Relaxed structures: P6/mmm TaB2(10-11) on F-43m GaP(110)

6 cells of TaB2(10-11) on 4 of GaP(110), with [11-2-3] along [1-1-1]; the film is strained by +4.3% and +1.8% in the plane and −0.7% along its normal. The learned potential PET-MAD placed the film on the substrate, for up to three pairs of terminations. DFT then relaxed up to 6 Å on each side of the interface, with the rest of the substrate held and the rest of the film rigid, and the same atoms of each slab alone.

The strained slab of P6/mmm TaB2(10-11) alone (72 B and 36 Ta atoms), relaxed in r2SCAN+rVV10:
108
Lattice="7.6854 5.4344 0 -7.6854 5.4344 0 0 0 24" pbc="T T F"
B 1.117 3.815 6.56
B -1.445 5.626 6.56
B 4.959 6.532 6.56
B -4.007 7.438 6.56
B 2.398 8.344 6.56
B -0.164 10.155 6.56
B 2.029 2.383 6.896
B -0.533 4.194 6.895
B 5.872 5.1 6.895
B -3.095 6.006 6.896
B 3.31 6.912 6.896
B 0.748 8.723 6.895
Ta -0.358 1.724 6.972
Ta -2.92 3.536 6.972
Ta 3.485 4.441 6.972
Ta -5.482 5.347 6.972
Ta 0.923 6.253 6.972
Ta -1.639 8.064 6.972
B 1.363 1.444 8.576
B -1.199 3.256 8.576
B 5.206 4.162 8.576
B -3.761 5.067 8.576
B 2.644 5.973 8.576
B 0.082 7.784 8.576
Ta 1.182 3.904 8.947
Ta -1.38 5.715 8.947
Ta 5.024 6.621 8.947
Ta -3.942 7.527 8.947
Ta 2.463 8.433 8.947
Ta -0.099 10.244 8.947
B -0.269 1.852 9.251
B -2.831 3.664 9.251
B 3.573 4.569 9.251
B -5.393 5.475 9.251
B 1.012 6.381 9.251
B -1.55 8.192 9.251
B -0.944 0.885 10.638
B -3.506 2.697 10.638
B 2.898 3.602 10.638
B -6.068 4.508 10.638
B 0.337 5.414 10.638
B -2.225 7.225 10.638
Ta 1.431 1.545 10.986
Ta -1.131 3.357 10.986
Ta 5.274 4.263 10.986
Ta -3.692 5.168 10.986
Ta 2.712 6.074 10.986
Ta 0.15 7.885 10.986
B 1.279 4.027 11.316
B -1.283 5.838 11.316
B 5.122 6.744 11.316
B -3.845 7.65 11.316
B 2.56 8.555 11.316
B -0.002 10.367 11.316
B 0.605 3.074 12.688
B -1.957 4.886 12.688
B 4.447 5.791 12.688
B -4.519 6.697 12.688
B 1.886 7.603 12.688
B -0.676 9.414 12.688
Ta -0.836 1.034 13.035
Ta -3.398 2.846 13.035
Ta 3.006 3.752 13.035
Ta -5.96 4.657 13.035
Ta 0.445 5.563 13.035
Ta -2.117 7.374 13.035
B 1.554 1.699 13.375
B -1.008 3.51 13.375
B 5.396 4.416 13.375
B -3.57 5.322 13.375
B 2.834 6.227 13.375
B 0.273 8.039 13.375
B 0.867 0.729 14.754
B -1.695 2.54 14.754
B 4.71 3.446 14.754
B -4.256 4.351 14.754
B 2.148 5.257 14.754
B -0.414 7.069 14.754
Ta 0.704 3.215 15.07
Ta -1.858 5.026 15.07
Ta 4.546 5.932 15.07
Ta -4.42 6.838 15.07
Ta 1.985 7.743 15.07
Ta -0.577 9.555 15.07
B -0.766 1.135 15.435
B -3.328 2.947 15.435
B 3.077 3.853 15.435
B -5.89 4.758 15.435
B 0.515 5.664 15.435
B -2.047 7.476 15.435
Ta 0.953 0.849 17.053
Ta -1.608 2.66 17.053
B 2.406 2.903 17.113
Ta 4.796 3.566 17.053
Ta -4.17 4.472 17.053
B -0.156 4.715 17.113
Ta 2.234 5.378 17.053
B 6.248 5.62 17.113
B -2.718 6.526 17.113
Ta -0.327 7.189 17.053
B 3.687 7.432 17.113
B 1.125 9.243 17.113
B 0.738 3.262 17.435
B -1.823 5.073 17.435
B 4.581 5.979 17.435
B -4.385 6.885 17.435
B 2.019 7.791 17.435
B -0.542 9.602 17.435
